Relaxed point defects in ZnGeAs2 (I-42d)

Each is one defect in a periodic cell, named by the atoms that it adds and removes. Nearby atoms may have rearranged, and its site needn't be the most stable one. Unless it was free, the lattice is the bulk crystal's, which may come from another functional.

One interstitial H atom (As24Ge12HZn12, charge +1), loosely relaxed in r2SCAN:
49
Lattice="2.8366 -8.5097 -5.5994 2.8366 8.5097 -5.5994 8.5097 -2.8366 5.5994" pbc="T T T"
Zn 5.667 -2.841 -8.436
Ge 8.591 -0.081 -8.386
Zn 5.306 3.083 -8.16
As 4.245 -4.263 -7.036
As 7.08 -1.431 -7.028
As 4.182 1.35 -6.976
Ge 5.761 -5.635 -5.719
Zn 8.508 -2.837 -5.625
Ge 5.688 -0.005 -5.625
Ge 11.315 -0.007 -5.629
As 4.455 -7.275 -4.409
As 7.091 -4.253 -4.218
As 12.731 -4.273 -4.216
As 4.252 -1.409 -4.232
As 9.909 -1.412 -4.219
As 7.092 1.423 -4.236
As 4.248 4.254 -4.229
H 3.972 -6.2 -3.4
Ge 5.655 -2.835 -2.852
Ge 5.69 2.848 -2.856
Zn 8.515 -5.686 -2.841
Ge 11.306 -2.858 -2.846
Zn 2.821 0.008 -2.846
Zn 8.495 0.007 -2.825
As 4.286 1.413 -1.477
As 9.89 -9.9 -1.444
As 7.094 -7.086 -1.428
As 9.907 -4.264 -1.431
As 4.243 -4.228 -1.409
As 1.401 -1.404 -1.431
As 7.076 -1.431 -1.439
As 9.918 1.426 -1.436
As 7.084 4.255 -1.427
Zn 11.229 5.644 -0.071
Zn 5.664 -5.679 -0.035
Zn 11.363 -5.653 -0.044
Ge 2.808 -2.82 -0.022
Ge 8.495 -2.838 -0.047
Zn 5.679 0.002 -0.041
Zn 11.31 0.01 -0.009
Ge 8.496 2.83 -0.046
As 9.869 -7.033 1.329
As 7.071 -4.241 1.355
As 4.28 -1.444 1.354
As 9.896 -1.422 1.37
As 7.09 1.416 1.363
Ge 8.469 -5.641 2.761
Zn 5.669 -2.856 2.766
Ge 8.498 -0.002 2.757

One interstitial H atom (As24Ge12HZn12, charge -1), loosely relaxed in r2SCAN:
49
Lattice="2.8366 -8.5097 -5.5994 2.8366 8.5097 -5.5994 8.5097 -2.8366 5.5994" pbc="T T T"
Ge 8.112 -0.358 -8.778
Zn 5.637 -2.815 -8.374
As 4.217 -4.246 -7.01
As 4.258 1.43 -6.992
As 7.021 -1.461 -6.884
Ge 5.678 -5.617 -5.616
Ge 5.664 0.027 -5.569
Zn 2.849 2.87 -5.593
Zn 8.534 -2.814 -5.543
As 4.197 -6.976 -4.271
As 7.108 -4.249 -4.174
As 12.751 -4.211 -4.195
As 4.243 -1.395 -4.179
As 9.962 -1.369 -4.199
As 7.098 1.465 -4.206
As 4.267 4.293 -4.185
H 4.314 7.242 -4.11
Zn 2.823 -5.628 -2.799
Ge 5.673 -2.829 -2.806
Ge 11.334 -2.813 -2.801
Zn 2.82 0.023 -2.794
Zn 8.512 0.028 -2.813
Ge 5.676 2.86 -2.806
Zn 8.419 -5.73 -2.704
As 6.965 -7.26 -1.517
As 9.888 -9.9 -1.418
As 4.281 -4.271 -1.407
As 9.903 -4.243 -1.41
As 1.428 -1.412 -1.388
As 7.1 -1.401 -1.411
As 4.249 1.452 -1.4
As 9.929 1.454 -1.397
As 7.087 4.282 -1.393
Ge 8.473 -8.43 -0.061
Zn 5.772 -5.725 -0.083
Zn 11.332 -11.296 -0.026
Zn 11.333 -5.642 0.002
Ge 2.886 -2.843 -0.025
Ge 8.507 -2.823 -0.007
Zn 5.699 0.04 -0.011
Ge 8.507 2.869 0.004
As 4.321 -1.44 1.348
As 9.918 -7.068 1.4
As 7.089 -4.251 1.389
As 9.916 -1.392 1.397
As 7.084 1.466 1.418
Ge 8.522 -5.646 2.787
Zn 5.685 -2.834 2.786
Ge 8.481 0.006 2.79

One interstitial H atom (As24Ge12HZn12, atomic moments summing to 0.5 μB), loosely relaxed in r2SCAN:
49
Lattice="2.8366 -8.5097 -5.5994 2.8366 8.5097 -5.5994 8.5097 -2.8366 5.5994" pbc="T T T"
Zn 5.659 -2.819 -8.466
Ge 8.551 -0.065 -8.359
Zn 5.423 3.037 -8.206
As 4.206 -4.199 -7.081
As 7.073 -1.472 -6.993
As 4.223 1.361 -6.995
Ge 5.719 -5.59 -5.736
Zn 8.506 -2.865 -5.592
Ge 5.687 -0.023 -5.622
As 4.536 -7.348 -4.52
As 7.08 -4.256 -4.188
As 12.737 -4.244 -4.243
As 4.241 -1.404 -4.225
As 9.92 -1.415 -4.223
As 7.093 1.421 -4.241
As 4.256 4.258 -4.234
H 3.9 -6.316 -3.554
Ge 5.672 2.827 -2.854
Zn 8.504 -5.681 -2.817
Ge 5.656 -2.824 -2.839
Ge 11.319 -2.848 -2.838
Zn 2.812 0.017 -2.835
Zn 8.495 0.002 -2.829
Zn 8.492 5.65 -2.799
As 4.264 1.414 -1.453
As 9.893 -9.894 -1.444
As 7.104 -7.096 -1.401
As 4.252 -4.223 -1.402
As 9.906 -4.246 -1.416
As 1.406 -1.416 -1.437
As 7.07 -1.411 -1.423
As 9.922 1.425 -1.442
As 7.073 4.23 -1.416
Zn 11.251 5.657 -0.095
Ge 8.505 -8.506 -0.012
Zn 5.67 -5.67 -0.032
Zn 11.347 -5.652 -0.03
Ge 2.831 -2.799 -0.006
Ge 8.482 -2.822 -0.038
Zn 5.645 0.002 -0.014
Zn 11.333 0.01 -0.023
Ge 8.499 2.823 -0.038
As 9.894 -7.043 1.372
As 7.055 -4.23 1.367
As 4.28 -1.43 1.411
As 9.896 -1.403 1.373
As 7.067 1.425 1.362
Ge 8.478 -5.64 2.751
Ge 8.482 0.02 2.753
